Relaxed structures: Si0.875Sn0.125/Si0.40625Ge0.59375 on Si0.25Ge0.75(001)

Each layer is strained to the substrate's lattice, and an alloy is one quasirandom cell.

A superlattice of the two layers (Ge29Si62Sn5), relaxed in r2SCAN:
96
Lattice="7.9139 0 0 0 7.9139 0 0 0 33.1921" pbc="T T T"
Si 3.977 3.975 0.728
Si 7.899 3.984 0.701
Si 7.904 7.874 0.732
Si 3.972 7.886 0.769
Si 1.964 3.98 1.997
Si 5.956 3.973 2.08
Si 1.963 7.877 2.057
Si 5.958 7.885 2.1
Si 1.866 2.002 3.266
Si 6.055 1.975 3.379
Si 1.987 5.894 3.412
Si 5.933 5.925 3.476
Si 0.062 1.996 4.754
Sn 3.906 1.992 4.769
Si 0.032 5.907 4.76
Si 3.93 5.897 4.821
Si 0.144 7.897 6.037
Si 0.037 3.965 6.143
Si 3.806 7.802 6.187
Si 3.939 4.04 6.292
Sn 5.975 0.067 7.489
Si 5.986 3.903 7.494
Si 1.943 3.99 7.6
Si 1.927 7.871 7.592
Si 1.865 1.979 8.875
Si 6.066 2.108 8.971
Si 1.948 5.928 9.018
Sn 5.941 5.83 9.132
Si 0.036 2.012 10.382
Sn 3.939 2.008 10.383
Si 0.14 5.925 10.501
Si 3.802 5.917 10.514
Si 0.028 0.007 11.748
Si 0.057 3.968 11.797
Si 3.905 4.049 11.93
Si 3.929 7.83 11.869
Si 5.977 3.999 13.137
Si 5.97 7.879 13.109
Si 1.936 3.969 13.236
Si 1.942 7.911 13.17
Si 6.046 1.97 14.393
Si 1.865 1.966 14.476
Si 5.964 5.952 14.528
Si 1.95 5.956 14.561
Si 7.894 1.944 15.861
Sn 3.976 1.972 15.888
Si 3.966 5.951 15.88
Si 7.904 5.974 15.895
Ge 7.897 3.958 17.221
Si 0.006 0.002 17.253
Si 3.969 4.081 17.309
Si 3.949 7.797 17.34
Ge 1.985 3.984 18.644
Si 1.962 7.892 18.618
Ge 5.924 3.967 18.689
Ge 5.951 7.909 18.676
Ge 1.984 1.944 20.009
Si 5.928 1.978 20.041
Ge 5.938 5.941 20.134
Ge 1.973 5.975 20.069
Ge 3.979 1.966 21.432
Ge 7.89 1.97 21.435
Ge 0.019 5.945 21.527
Si 3.937 5.949 21.46
Ge 3.925 3.979 22.838
Ge 7.911 0.02 22.929
Ge 0.029 3.937 22.899
Ge 3.957 7.891 22.869
Si 1.999 0.031 24.267
Si 1.995 3.926 24.271
Ge 5.917 3.984 24.277
Si 5.913 7.89 24.273
Ge 5.896 1.944 25.649
Si 2.018 1.975 25.617
Ge 2.009 5.939 25.616
Si 5.903 5.971 25.648
Ge 0.039 1.944 27.001
Si 3.921 1.971 27.021
Si 3.975 5.943 27.025
Ge 7.892 5.97 27.007
Si 3.957 3.949 28.335
Si 0.031 0 28.416
Si 3.925 0.007 28.36
Ge 7.911 3.956 28.393
Ge 5.917 0.034 29.736
Si 1.996 7.906 29.741
Ge 5.888 3.92 29.771
Ge 2.023 3.963 29.757
Ge 1.99 1.945 31.147
Ge 5.886 5.946 31.148
Si 5.925 1.964 31.162
Ge 2.029 5.966 31.163
Ge 7.903 5.939 32.515
Ge 3.988 1.959 32.576
Ge 7.885 1.964 32.558
Si 3.97 5.946 32.593
